Relaxed surfaces of SrIrO3 (C2/c)

Miller indices refer to the conventional cell with roughly a = 5.6 Å, b = 9.6 Å, c = 14.3 Å, beta = 92.9°. A slab's termination, or an adsorbate's site, needn't be the most stable one. Unless it was free, the lattice is the bulk crystal's, which may come from another functional.

A (021) slab (24 Ir, 72 O and 24 Sr atoms), relaxed in RPBE with the first 50 atoms held:
120
Lattice="5.6821 0 0 -1.8292 30.4249 0 0 0 24.6907" pbc="T T F"
O 0.221 14.333 10.72
O 2.147 29.545 10.72
Ir 4.79 12.611 10.856
Ir 1.034 27.824 10.856
O 0.601 5.77 10.959
O 3.72 10.853 10.982
O 2.528 20.982 10.959
O -0.035 26.065 10.982
O 2.612 3.437 11.096
O 0.59 11.264 11.122
O 4.539 18.65 11.096
O 2.517 26.476 11.122
Sr 5.453 3.395 11.221
Sr 1.698 18.607 11.221
O 3.519 6.544 11.256
Sr 2.348 8.718 11.286
O -0.236 21.756 11.256
Sr -1.408 23.93 11.286
O -0.137 8.603 11.453
O 1.79 23.815 11.453
O 0.321 0.871 11.821
O 2.247 16.084 11.821
Sr 2.805 0.86 12.024
Sr -0.95 16.073 12.024
Ir 5.225 6.815 12.345
Ir 1.469 22.027 12.345
Sr 1.962 12.769 12.667
Sr 3.889 27.981 12.667
O 4.447 12.758 12.869
O 0.691 27.97 12.869
O 4.904 5.026 13.237
O 1.149 20.239 13.237
Sr 2.42 4.911 13.404
O 1.248 7.085 13.434
Sr 4.346 20.124 13.404
O 3.175 22.298 13.434
Sr 4.996 10.234 13.47
Sr 1.241 25.447 13.47
O 4.177 2.365 13.568
O 2.155 10.192 13.594
O 0.422 17.578 13.568
O 4.082 25.404 13.594
O 1.047 2.776 13.708
O 4.166 7.859 13.731
O 2.974 17.989 13.708
O 0.411 23.072 13.731
Ir -0.023 1.018 13.834
Ir 1.904 16.23 13.834
O 0.791 14.509 13.971
O 2.717 29.721 13.971
O 1.78 14.094 8.196
O 3.703 29.389 8.198
Sr -0.637 14.347 8.265
Sr 1.27 29.615 8.275
Ir -1.295 23.585 8.403
O 0.463 24.157 8.412
O 2.946 24.776 8.423
O 4.148 21.723 8.518
O 2.153 6.596 8.778
Sr 1.54 21.325 8.764
Sr 5.13 6.65 8.923
O 4.968 11.842 8.915
O 1.209 27.111 8.91
O 4.017 8.906 8.961
Sr 2.205 11.725 8.974
O 3.304 19.082 9.016
Sr 4.024 27.102 9.016
O 1.37 3.872 9.054
O 1.163 9.484 9.096
O 0.165 19.396 9.13
O 1.662 0.936 9.228
O 4.439 1.406 9.243
O 3.907 4.289 9.16
O 3.554 16.102 9.181
O 0.652 16.547 9.198
Ir 2.828 2.521 9.309
Ir -0.952 17.654 9.283
Ir 1.48 25.2 9.846
Ir -0.459 9.965 9.907
Ir 1.93 15.152 9.922
Ir -1.82 30.409 9.945
Ir 2.391 5.253 10.043
Ir 4.364 20.397 10.088
O 2.984 13.576 10.567
O -0.765 28.816 10.576
O 1.777 0.025 14.114
O 3.71 15.265 14.124
Ir 2.33 8.444 14.603
Ir -1.379 23.589 14.648
Ir 1.003 28.858 14.746
Ir 5.214 3.642 14.845
Ir 4.764 13.69 14.769
Ir 1.47 18.876 14.784
Ir 1.964 11.188 15.408
Ir 3.866 26.321 15.381
O 2.255 27.435 15.447
O 0.359 12.295 15.493
O 3.14 12.739 15.51
O 2.787 24.552 15.531
O -0.65 27.906 15.462
O 0.847 9.445 15.561
O -0.151 19.357 15.595
O -0.358 24.969 15.636
Sr 2.67 1.739 15.675
O 3.39 9.76 15.674
Sr 4.489 17.116 15.717
O 2.677 19.936 15.73
O 5.485 1.73 15.781
O 1.726 16.999 15.775
Sr 1.564 22.191 15.768
Sr 5.154 7.517 15.927
O -1.141 22.246 15.913
O 2.546 7.118 16.173
O 3.748 4.065 16.268
O 0.549 4.684 16.279
Ir 2.307 5.256 16.288
Sr 1.649 14.495 16.425
Sr 3.595 29.652 16.416
O -0.768 14.747 16.494
O 1.162 29.877 16.492

A (021) slab (24 Ir, 72 O and 24 Sr atoms), relaxed in RPBE with the first 77 atoms held:
120
Lattice="5.6821 0 0 -1.8292 30.4249 0 0 0 24.6907" pbc="T T F"
O 1.78 14.094 6.946
O 3.703 29.389 6.948
Sr -0.637 14.347 7.015
Sr 1.27 29.615 7.025
Ir -1.295 23.585 7.153
O 0.463 24.157 7.162
O 2.946 24.776 7.173
O 4.148 21.723 7.268
O 2.153 6.596 7.528
Sr 1.54 21.325 7.514
Sr 5.13 6.65 7.673
O 4.017 8.906 7.711
Sr 2.205 11.725 7.724
O 4.968 11.842 7.665
O 1.209 27.111 7.66
O 1.37 3.872 7.804
O 1.163 9.484 7.846
O 3.304 19.082 7.766
Sr 4.024 27.102 7.766
O 3.907 4.289 7.91
O 3.554 16.102 7.931
O 0.652 16.547 7.948
O 0.165 19.396 7.88
O 1.662 0.936 7.978
O 4.439 1.406 7.993
Ir -0.952 17.654 8.033
Ir 2.828 2.521 8.059
Ir 1.48 25.2 8.596
Ir -0.459 9.965 8.657
Ir 1.93 15.152 8.672
Ir -1.82 30.409 8.695
Ir 2.391 5.253 8.793
Ir 4.364 20.397 8.838
O 2.984 13.576 9.317
O -0.765 28.816 9.326
O 0.221 14.333 9.47
O 2.147 29.545 9.47
Ir 4.79 12.611 9.606
Ir 1.034 27.824 9.606
O 0.601 5.77 9.709
O 3.72 10.853 9.732
O 2.528 20.982 9.709
O -0.035 26.065 9.732
O 2.612 3.437 9.846
O 4.539 18.65 9.846
O 0.59 11.264 9.872
O 2.517 26.476 9.872
Sr 5.453 3.395 9.971
O 3.519 6.544 10.006
Sr 2.348 8.718 10.036
Sr 1.698 18.607 9.971
O -0.236 21.756 10.006
Sr -1.408 23.93 10.036
O -0.137 8.603 10.203
O 1.79 23.815 10.203
O 0.321 0.871 10.571
O 2.247 16.084 10.571
Sr 2.805 0.86 10.774
Sr -0.95 16.073 10.774
Ir 5.225 6.815 11.095
Ir 1.469 22.027 11.095
Sr 1.962 12.769 11.417
Sr 3.889 27.981 11.417
O 4.447 12.758 11.619
O 0.691 27.97 11.619
O 4.904 5.026 11.987
O 1.149 20.239 11.987
Sr 2.42 4.911 12.154
O 1.248 7.085 12.184
Sr 4.996 10.234 12.22
Sr 4.346 20.124 12.154
O 3.175 22.298 12.184
Sr 1.241 25.447 12.22
O 4.177 2.365 12.318
O 2.155 10.192 12.344
O 0.422 17.578 12.318
O 4.082 25.404 12.344
O 3.021 17.986 12.386
O 1.05 2.829 12.497
O 0.438 23.08 12.503
Ir -0.003 1.046 12.575
O 4.178 7.825 12.557
Ir 1.933 16.265 12.566
O 0.825 14.537 12.778
O 2.752 29.718 12.798
O 1.796 0.044 12.868
O 3.726 15.285 12.873
Ir 2.319 8.446 13.362
Ir -1.373 23.591 13.401
Ir 4.774 13.707 13.526
Ir 1.51 18.868 13.503
Ir 1.001 28.861 13.505
Ir 5.195 3.659 13.603
Ir 3.86 26.324 14.131
Ir 1.966 11.201 14.159
O 0.37 12.315 14.249
O 2.248 27.431 14.206
O -0.652 27.905 14.21
O 0.839 9.471 14.31
O 3.154 12.746 14.262
O 2.791 24.554 14.28
Sr 2.68 1.741 14.436
O 3.385 9.761 14.434
O -0.079 19.384 14.368
O 2.738 19.925 14.438
O -0.362 24.976 14.388
O 5.485 1.739 14.527
O 1.785 17.017 14.511
Sr 4.514 17.149 14.458
Sr 1.569 22.144 14.515
O -1.138 22.248 14.663
Sr 5.107 7.6 14.767
O 2.509 7.131 14.946
O 3.713 4.074 15.015
O 0.52 4.695 15.042
Ir 2.274 5.269 15.049
Sr 1.675 14.516 15.173
O -0.755 14.772 15.246
Sr 3.601 29.655 15.174
O 1.153 29.871 15.254

A (021) slab with H added as an adsorbate (1 H, 24 Ir, 72 O and 24 Sr atoms), relaxed in RPBE with the first 77 atoms held:
121
Lattice="5.6821 0 0 -1.8292 30.4249 0 0 0 24.6907" pbc="T T F"
O 1.78 14.094 6.946
O 3.703 29.389 6.948
Sr -0.637 14.347 7.015
Sr 1.27 29.615 7.025
Ir -1.295 23.585 7.153
O 0.463 24.157 7.162
O 2.946 24.776 7.173
O 4.148 21.723 7.268
O 2.153 6.596 7.528
Sr 1.54 21.325 7.514
Sr 5.13 6.65 7.673
O 4.017 8.906 7.711
Sr 2.205 11.725 7.724
O 4.968 11.842 7.665
O 1.209 27.111 7.66
O 1.37 3.872 7.804
O 1.163 9.484 7.846
O 3.304 19.082 7.766
Sr 4.024 27.102 7.766
O 3.907 4.289 7.91
O 3.554 16.102 7.931
O 0.652 16.547 7.948
O 0.165 19.396 7.88
O 1.662 0.936 7.978
O 4.439 1.406 7.993
Ir -0.952 17.654 8.033
Ir 2.828 2.521 8.059
Ir 1.48 25.2 8.596
Ir -0.459 9.965 8.657
Ir 1.93 15.152 8.672
Ir -1.82 30.409 8.695
Ir 2.391 5.253 8.793
Ir 4.364 20.397 8.838
O 2.984 13.576 9.317
O -0.765 28.816 9.326
O 0.221 14.333 9.47
O 2.147 29.545 9.47
Ir 4.79 12.611 9.606
Ir 1.034 27.824 9.606
O 0.601 5.77 9.709
O 3.72 10.853 9.732
O 2.528 20.982 9.709
O -0.035 26.065 9.732
O 2.612 3.437 9.846
O 4.539 18.65 9.846
O 0.59 11.264 9.872
O 2.517 26.476 9.872
Sr 5.453 3.395 9.971
O 3.519 6.544 10.006
Sr 2.348 8.718 10.036
Sr 1.698 18.607 9.971
O -0.236 21.756 10.006
Sr -1.408 23.93 10.036
O -0.137 8.603 10.203
O 1.79 23.815 10.203
O 0.321 0.871 10.571
O 2.247 16.084 10.571
Sr 2.805 0.86 10.774
Sr -0.95 16.073 10.774
Ir 5.225 6.815 11.095
Ir 1.469 22.027 11.095
Sr 1.962 12.769 11.417
Sr 3.889 27.981 11.417
O 4.447 12.758 11.619
O 0.691 27.97 11.619
O 4.904 5.026 11.987
O 1.149 20.239 11.987
Sr 2.42 4.911 12.154
O 1.248 7.085 12.184
Sr 4.996 10.234 12.22
Sr 4.346 20.124 12.154
O 3.175 22.298 12.184
Sr 1.241 25.447 12.22
O 4.177 2.365 12.318
O 2.155 10.192 12.344
O 0.422 17.578 12.318
O 4.082 25.404 12.344
O 3.018 18.015 12.4
O 1.05 2.83 12.493
O 0.437 23.063 12.52
Ir -0.002 1.047 12.575
O 4.178 7.825 12.558
Ir 1.937 16.284 12.575
O 0.83 14.552 12.773
O 2.757 29.718 12.805
O 1.799 0.047 12.867
O 3.724 15.292 12.879
Ir -1.399 23.649 13.342
Ir 2.319 8.447 13.363
Ir 4.78 13.712 13.524
Ir 1.497 18.898 13.499
Ir 1.004 28.87 13.514
Ir 5.197 3.66 13.601
Ir 1.971 11.205 14.156
O 0.376 12.323 14.242
Ir 3.859 26.359 14.156
O 2.255 27.457 14.227
O -0.639 27.919 14.234
O 0.842 9.475 14.311
O 3.16 12.749 14.261
O 2.781 24.588 14.283
Sr 2.675 1.753 14.433
O 3.388 9.763 14.433
O -0.127 19.403 14.357
O 2.669 20.047 14.435
O -0.399 24.973 14.42
O 5.488 1.743 14.526
O 1.783 17.039 14.52
Sr 4.532 17.145 14.46
Sr 1.542 22.318 14.583
H 4.334 21.314 14.68
Sr 5.107 7.604 14.767
O -1.084 22.243 14.843
O 2.51 7.133 14.946
O 3.718 4.079 15.013
O 0.524 4.692 15.041
Ir 2.277 5.271 15.047
Sr 1.686 14.525 15.169
O -0.744 14.772 15.247
Sr 3.602 29.674 15.184
O 1.153 29.89 15.259

A (021) slab with OH added as an adsorbate (1 H, 24 Ir, 73 O and 24 Sr atoms), relaxed in RPBE with the first 77 atoms held:
122
Lattice="5.6821 0 0 -1.8292 30.4249 0 0 0 24.6907" pbc="T T F"
O 1.78 14.094 6.946
O 3.703 29.389 6.948
Sr -0.637 14.347 7.015
Sr 1.27 29.615 7.025
Ir -1.295 23.585 7.153
O 0.463 24.157 7.162
O 2.946 24.776 7.173
O 4.148 21.723 7.268
O 2.153 6.596 7.528
Sr 1.54 21.325 7.514
Sr 5.13 6.65 7.673
O 4.017 8.906 7.711
Sr 2.205 11.725 7.724
O 4.968 11.842 7.665
O 1.209 27.111 7.66
O 1.37 3.872 7.804
O 1.163 9.484 7.846
O 3.304 19.082 7.766
Sr 4.024 27.102 7.766
O 3.907 4.289 7.91
O 3.554 16.102 7.931
O 0.652 16.547 7.948
O 0.165 19.396 7.88
O 1.662 0.936 7.978
O 4.439 1.406 7.993
Ir -0.952 17.654 8.033
Ir 2.828 2.521 8.059
Ir 1.48 25.2 8.596
Ir -0.459 9.965 8.657
Ir 1.93 15.152 8.672
Ir -1.82 30.409 8.695
Ir 2.391 5.253 8.793
Ir 4.364 20.397 8.838
O 2.984 13.576 9.317
O -0.765 28.816 9.326
O 0.221 14.333 9.47
O 2.147 29.545 9.47
Ir 4.79 12.611 9.606
Ir 1.034 27.824 9.606
O 0.601 5.77 9.709
O 3.72 10.853 9.732
O 2.528 20.982 9.709
O -0.035 26.065 9.732
O 2.612 3.437 9.846
O 4.539 18.65 9.846
O 0.59 11.264 9.872
O 2.517 26.476 9.872
Sr 5.453 3.395 9.971
O 3.519 6.544 10.006
Sr 2.348 8.718 10.036
Sr 1.698 18.607 9.971
O -0.236 21.756 10.006
Sr -1.408 23.93 10.036
O -0.137 8.603 10.203
O 1.79 23.815 10.203
O 0.321 0.871 10.571
O 2.247 16.084 10.571
Sr 2.805 0.86 10.774
Sr -0.95 16.073 10.774
Ir 5.225 6.815 11.095
Ir 1.469 22.027 11.095
Sr 1.962 12.769 11.417
Sr 3.889 27.981 11.417
O 4.447 12.758 11.619
O 0.691 27.97 11.619
O 4.904 5.026 11.987
O 1.149 20.239 11.987
Sr 2.42 4.911 12.154
O 1.248 7.085 12.184
Sr 4.996 10.234 12.22
Sr 4.346 20.124 12.154
O 3.175 22.298 12.184
Sr 1.241 25.447 12.22
O 4.177 2.365 12.318
O 2.155 10.192 12.344
O 0.422 17.578 12.318
O 4.082 25.404 12.344
O 3.002 17.972 12.415
O 1.053 2.826 12.487
O 4.173 7.828 12.538
O 0.44 23.083 12.499
Ir -0.001 1.044 12.573
Ir 1.925 16.242 12.577
O 0.846 14.529 12.805
O 2.754 29.716 12.801
O 1.797 0.039 12.865
O 3.742 15.305 12.878
Ir 2.345 8.414 13.396
Ir 4.788 13.669 13.433
Ir -1.369 23.59 13.397
Ir 1.493 18.86 13.521
Ir 1.003 28.857 13.505
Ir 5.202 3.652 13.604
O 0.269 12.069 13.794
O 3.085 12.76 13.963
Ir 3.863 26.321 14.133
Ir 1.969 11.082 14.229
O 2.248 27.426 14.205
O -0.652 27.903 14.21
O 2.794 24.55 14.283
Sr 2.681 1.731 14.432
O 0.861 9.366 14.396
O -0.121 19.334 14.359
O -0.357 24.973 14.386
O 5.494 1.734 14.526
O 3.379 9.718 14.506
O 1.754 17.001 14.503
Sr 4.553 17.061 14.467
O 2.699 19.931 14.453
Sr 1.573 22.176 14.522
Sr 5.191 7.402 14.686
O -1.125 22.241 14.656
O 3.738 4.039 15.036
O 0.531 4.705 15.043
O 2.57 7.094 14.967
Ir 2.306 5.238 15.058
O -0.739 14.598 15.181
Sr 3.601 29.651 15.175
Sr 1.687 14.19 15.296
O 1.154 29.867 15.254
O 1.839 11.816 16.161
H 1.15 11.286 16.593

A (021) slab (18 Ir, 54 O and 18 Sr atoms, net moment 13.7 μB), relaxed in r2SCAN with the first 30 atoms held:
90
Lattice="5.6115 0 0 1.9624 14.9786 0 0 0 28.5645" pbc="T T F"
O 5.966 3.865 12.234
Sr 2.809 3.897 12.419
Ir 5.19 9.782 12.723
Sr 5.609 0.687 13.027
O 2.451 0.72 13.212
O 4.835 8.062 13.648
Sr 2.381 7.924 13.776
O 6.851 10.09 13.807
Sr 4.979 13.168 13.785
O 4.117 5.415 13.92
O 2.173 13.13 13.899
O 4.13 10.841 14.028
O 1.073 5.807 14.053
Ir 5.6 4.099 14.2
O 4.467 2.43 14.314
O 1.746 3.162 14.592
Ir 2.372 11.35 14.907
Ir 2.806 1.528 14.99
Ir 5.202 6.685 15.072
O 5.828 14.873 15.387
O 1.144 0.626 15.665
Ir 1.974 13.936 15.779
O 6.501 12.228 15.927
O 3.444 7.194 15.951
O 5.401 4.905 16.08
O 3.457 12.62 16.059
Sr 2.595 4.867 16.195
O 6.334 7.944 16.173
Sr 5.193 10.111 16.203
O 2.739 9.973 16.331
O 3.067 4.848 7.851
Sr 5.682 5.076 8.095
O 5.45 2.366 8.589
Sr 2.948 2.416 8.691
O 4.15 11.934 8.797
O 6.61 12.504 8.786
Ir 2.419 11.332 8.853
O 2.16 9.498 8.965
O 1.263 6.842 9.333
O 4.939 14.814 9.306
O 3.952 7.295 9.43
Sr 2.059 14.789 9.401
Sr 5.139 9.487 9.489
Ir 2.823 5.628 9.618
O 1.675 3.982 9.93
O 4.539 4.695 10.136
Ir 5.2 12.933 10.181
Ir 2.402 8.135 10.435
Ir 5.605 3.026 10.485
O 1.031 1.401 10.918
O 3.887 2.17 11.038
Ir 2.812 0.475 11.244
O 6.296 8.665 11.429
O 3.722 13.71 11.355
O 2.624 6.433 11.532
O 3.547 9.447 11.525
O 5.564 11.396 11.526
O 6.298 14.142 11.455
Sr 5.41 6.387 11.692
Sr 2.376 11.622 11.852
O 3.155 2.305 16.781
Sr 5.592 2.374 16.959
Ir 2.373 8.266 17.229
Sr 4.727 14.238 17.486
O 7.198 14.073 17.712
O 2.069 6.549 18.254
O 3.999 8.657 18.358
O 4.928 11.633 18.402
Sr 2.228 11.669 18.403
O 1.294 3.823 18.452
Sr 5.194 6.527 18.484
O 1.317 9.367 18.545
O 3.938 4.231 18.59
O 1.511 0.989 18.69
Ir 2.793 2.534 18.784
O 4.549 1.591 19.218
Ir 5.195 9.883 19.491
Ir 0.017 0.007 19.563
Ir 2.393 5.098 19.623
O 3.246 13.647 20.064
Ir 4.867 12.597 20.174
O 6.067 14.037 20.323
O 3.744 10.839 20.393
O 6.268 11.226 20.429
O 0.838 5.691 20.504
Sr 2.464 8.366 20.545
O 2.564 3.38 20.618
Sr 5.274 3.595 20.597
O 3.603 6.136 20.571
O 5.452 8.47 20.635

A (021) slab (30 Ir, 90 O and 30 Sr atoms, net moment 24.9 μB), relaxed in r2SCAN with the first 30 atoms held:
150
Lattice="5.6115 0 0 1.9624 14.9786 0 0 0 37.6318" pbc="T T F"
O 3.16 2.336 16.767
Sr 5.614 2.369 16.953
Ir 2.384 8.253 17.256
Sr 4.765 14.138 17.56
O 7.219 14.17 17.746
O 2.03 6.534 18.182
Sr 5.187 6.396 18.31
O 4.046 8.562 18.34
Sr 2.173 11.64 18.318
O 4.979 11.602 18.433
O 1.311 3.887 18.454
O 3.879 4.279 18.586
O 1.324 9.313 18.562
Ir 2.794 2.571 18.734
O 1.661 0.902 18.848
O 4.552 1.634 19.126
Ir 5.178 9.821 19.441
Ir 0 0 19.523
Ir 2.396 5.157 19.606
O 3.022 13.345 19.921
O 5.912 14.077 20.199
Ir 4.78 12.408 20.313
O 6.249 5.666 20.485
O 3.695 10.7 20.46
O 2.595 3.377 20.614
O 6.263 11.092 20.593
Sr 5.401 3.339 20.728
O 3.528 6.416 20.706
Sr 2.387 8.583 20.737
O 5.544 8.445 20.864
O 3.05 4.747 7.875
Sr 5.667 5.003 8.129
O 5.46 2.333 8.655
O 4.186 11.912 8.734
O 6.653 12.471 8.744
Sr 2.936 2.369 8.752
Ir 2.462 11.296 8.8
O 2.194 9.461 8.906
O 1.273 6.788 9.3
O 4.951 14.796 9.324
O 3.959 7.22 9.374
Sr 5.18 9.402 9.412
Sr 2.08 14.751 9.431
Ir 2.821 5.567 9.625
O 1.676 3.936 10.031
Ir 5.23 12.895 10.133
O 4.534 4.643 10.181
Ir 2.421 8.091 10.374
Ir 5.591 2.97 10.552
O 1.021 1.34 10.984
O 3.867 2.127 11.096
Ir 2.815 0.418 11.273
O 5.631 11.235 11.259
O 3.753 13.638 11.331
O 6.322 8.566 11.395
O 2.633 6.413 11.516
O 3.565 9.395 11.457
O 6.308 14.079 11.456
Sr 5.398 6.34 11.717
Sr 2.406 11.592 11.819
O 5.908 3.76 12.335
Sr 2.778 3.889 12.46
Ir 5.224 9.769 12.596
Sr 5.592 0.663 13.119
O 2.455 0.632 13.249
Sr 2.383 7.926 13.696
O 4.828 8.158 13.686
O 6.895 10.134 13.661
O 4.13 10.919 13.843
Sr 5 13.185 13.772
O 4.098 5.435 13.93
O 2.156 13.132 13.902
O 1.072 5.809 14.059
Ir 5.571 4.11 14.25
O 4.423 2.442 14.316
O 1.712 3.153 14.641
Ir 2.384 11.336 14.888
Ir 2.788 1.511 15.011
Ir 5.199 6.715 15.072
O 5.824 14.857 15.407
O 1.124 0.621 15.681
Ir 1.978 13.918 15.795
O 3.432 7.214 15.929
O 6.524 12.193 15.938
O 3.471 12.6 16.045
O 5.381 4.959 16.108
Sr 5.174 10.116 16.12
Sr 2.594 4.883 16.197
O 6.344 7.972 16.156
O 2.748 9.96 16.311
O 0.356 0.811 21.306
Sr 2.806 0.835 21.506
Ir 5.193 6.721 21.793
Sr 1.945 12.63 22.089
O 4.402 12.685 22.259
O 4.844 4.997 22.72
Sr 2.392 4.844 22.826
Sr 4.977 10.11 22.836
O 1.228 6.998 22.905
O 4.118 2.367 23.005
O 2.153 10.075 22.967
O 4.133 7.78 23.092
O 1.067 2.756 23.154
Ir 5.598 1.052 23.29
O 6.389 14.394 23.336
O 1.732 0.126 23.711
Ir 2.374 8.285 23.968
Ir 4.765 13.468 24.049
Ir 5.192 3.635 24.173
O 5.826 11.827 24.401
O 3.057 12.55 24.62
Ir 1.978 10.886 24.84
O 3.42 4.138 25.02
O 6.508 9.166 24.976
O 3.466 9.57 25.111
O 5.394 1.862 25.167
Sr 2.625 1.803 25.326
O 0.693 4.885 25.274
Sr 5.194 7.075 25.261
O 2.732 6.937 25.412
O 5.14 14.203 25.858
Sr 1.965 14.283 26.024
Ir 2.362 5.221 26.299
Sr 4.744 11.187 26.529
O 1.595 11.023 26.767
O 2.065 3.507 27.347
O 3.988 5.617 27.427
O 1.3 0.766 27.526
Sr 2.237 8.626 27.465
O 4.933 8.598 27.468
Sr 5.193 3.494 27.596
O 1.318 6.331 27.616
O 3.94 1.187 27.676
O 3.477 12.913 27.736
Ir 4.761 14.458 27.855
O 6.516 13.506 28.28
Ir 5.196 6.843 28.55
Ir 1.993 11.938 28.64
Ir 2.39 2.044 28.711
O 3.266 10.613 29.136
Ir 4.879 9.555 29.245
O 6.085 10.986 29.41
O 3.748 7.801 29.457
O 6.274 8.179 29.493
O 0.827 2.619 29.588
Sr 2.467 5.335 29.614
O 2.563 0.322 29.693
Sr 5.283 0.515 29.669
O 3.586 3.09 29.664
O 5.45 5.42 29.687

A (11-1) slab (18 Ir, 54 O and 18 Sr atoms, net moment 17.2 μB), relaxed in r2SCAN with the first 32 atoms held:
90
Lattice="5.5463 0 0 2.4121 14.7779 0 0 0 28.9684" pbc="T T F"
Sr 0.083 0.428 11.97
Ir 5.464 9.41 12.349
Sr 2.887 3.613 12.729
O 5.916 3.678 12.964
O 4.054 8.244 13.12
O 6.775 8.173 13.186
Sr 5.506 6.063 13.548
Sr 2.712 11.228 13.507
O 6.738 13.447 13.533
O 4.183 13.251 13.601
Ir 2.911 0.147 13.729
O 2.739 5.901 13.735
O 4.036 1.813 13.926
O 5.504 10.553 13.999
O 1.182 1.127 14.058
Ir 2.697 7.768 14.529
Ir 5.678 2.694 14.674
Ir 5.524 12.399 14.819
O 4.626 4.261 15.289
O 2.717 9.614 15.349
O 1.772 3.576 15.422
Ir 2.898 5.242 15.618
O 5.482 14.266 15.613
O 4.038 6.915 15.747
O 1.483 6.719 15.814
Sr 5.509 8.939 15.841
Sr 2.715 14.104 15.8
O 4.166 11.922 16.228
O 6.992 11.994 16.162
O 5.439 1.71 16.384
Sr 2.922 1.776 16.619
Ir 2.757 10.757 16.999
Sr 5.459 2.165 8.286
O 2.953 2.416 8.26
O 4.002 6.803 8.285
O 6.417 7.25 8.276
Ir 2.557 7.928 8.406
O 2.796 9.738 8.652
Sr 5.397 10.082 8.847
O 4.128 0.046 9.018
O 5.5 4.52 9.033
Sr 2.709 4.645 9.145
O 6.873 12.011 9.086
O 3.932 12.167 9.08
O 1.275 0.414 9.231
Ir 2.492 13.652 9.231
Ir 5.35 6.434 9.762
Ir 2.875 1.357 9.909
Ir 2.696 11.072 10.182
O 4.553 2.19 10.629
O 5.33 8.319 10.61
O 1.813 2.847 10.705
Ir 5.628 3.898 10.957
O 4.18 5.322 11.126
O 1.18 5.607 11.06
O 2.626 12.892 11.076
Sr 5.419 12.751 11.168
Sr 2.67 7.539 11.335
O 4.159 10.643 11.525
O 6.862 10.522 11.555
O 2.737 0.348 11.685
Sr 5.7 4.842 17.371
O 3.004 5.091 17.669
O 6.817 9.725 17.802
O 4.071 9.536 17.859
O 1.625 0.082 18.206
O 6.941 14.641 18.237
O 5.642 7.205 18.322
Sr 2.794 7.444 18.254
Sr 5.559 12.353 18.332
Ir 5.726 1.489 18.395
O 4.195 2.793 18.425
O 1.39 3.103 18.634
O 2.781 11.949 18.605
Ir 5.518 9.061 19.184
Ir 3 4.007 19.423
Ir 2.777 13.771 19.474
O 4.563 4.943 20.177
Ir 5.777 6.474 20.165
O 5.391 10.608 20.19
Sr 3.147 0.45 20.33
O 0.285 0.819 20.332
O 4.364 7.937 20.29
O 1.359 8.184 20.268
O 1.71 5.248 20.372
O 4.188 13.156 20.519
Sr 2.68 10.722 20.602
O 6.971 13.02 20.553
O 2.964 2.821 20.985
Sr 5.964 3.164 21.011

A (11-1) slab (18 Ir, 54 O and 18 Sr atoms, net moment 15.6 μB), relaxed in r2SCAN with the first 36 atoms held:
90
Lattice="5.5463 0 0 2.4121 14.7779 0 0 0 29.739" pbc="T T F"
Ir 2.625 8.063 11.97
Sr 5.594 2.266 12.349
O 3.078 2.331 12.585
O 1.216 6.897 12.74
O 3.936 6.826 12.807
Sr 5.419 9.881 13.127
Sr 2.667 4.716 13.169
O 6.89 11.904 13.221
O 3.899 12.1 13.154
O 5.447 4.554 13.355
Ir 2.484 13.578 13.35
O 1.198 0.465 13.547
O 2.665 9.206 13.62
O 6.302 14.558 13.679
Ir 5.404 6.421 14.15
Ir 2.839 1.347 14.294
Ir 2.685 11.052 14.439
O 1.788 2.914 14.91
O 4.48 2.229 15.042
O 5.424 8.267 14.969
Ir 5.606 3.894 15.239
O 2.643 12.918 15.234
O 4.19 5.372 15.435
O 1.2 5.568 15.367
Sr 5.423 12.757 15.42
Sr 2.67 7.592 15.462
O 4.153 10.647 15.782
O 6.874 10.575 15.848
O 2.6 0.363 16.004
Sr 0.083 0.428 16.24
Ir 5.464 9.41 16.619
Sr 2.887 3.613 16.999
O 5.916 3.678 17.234
O 4.054 8.244 17.39
O 6.775 8.173 17.456
Sr 2.712 11.228 17.777
O 2.535 6.065 7.803
Sr 2.627 0.829 7.922
O 5.647 1.092 7.872
Sr 2.496 8.55 8.481
O 2.648 3.243 8.591
O 3.695 13.473 8.612
O 4.007 10.603 8.72
O 6.596 10.757 8.669
Sr 5.435 3.265 8.825
Ir 5.189 12.28 8.8
O 6.381 13.835 8.827
O 5.445 8.067 8.923
Ir 2.568 5.166 9.339
Ir 0.028 0 9.515
Ir 5.378 9.72 9.828
O 1.692 0.876 10.231
O 4.503 1.503 10.325
O 2.581 6.947 10.286
Ir 2.765 2.598 10.547
O 5.327 11.582 10.649
O 1.391 4.091 10.741
O 3.852 4.301 10.685
Sr 2.576 11.423 10.749
Sr 5.36 6.389 10.809
O 6.871 9.307 11.115
O 4.07 9.159 11.229
O 2.319 13.783 11.308
Sr 5.231 13.954 11.604
Sr 5.522 6.046 17.793
O 4.179 13.238 17.816
O 2.658 5.919 17.928
O 6.727 13.426 17.947
Ir 2.877 0.153 18.001
O 1.135 1.177 18.264
O 3.956 1.856 18.333
O 5.677 10.547 18.346
Ir 2.704 7.741 18.755
Ir 5.636 2.686 19.046
Ir 5.413 12.427 19.192
O 1.663 3.625 19.756
Ir 2.869 5.149 19.754
O 4.038 6.77 19.849
O 3.186 9.384 19.791
O 4.373 3.992 19.933
O 1.499 6.681 19.931
Sr 2.639 14.151 19.884
O 5.299 14.335 19.932
Sr 5.53 8.686 20.144
O 3.775 11.889 20.184
O 5.519 1.641 20.701
Sr 3.036 1.881 20.692
O 6.737 12.126 20.66
Ir 2.366 10.701 20.887
O 6.93 9.595 21.893
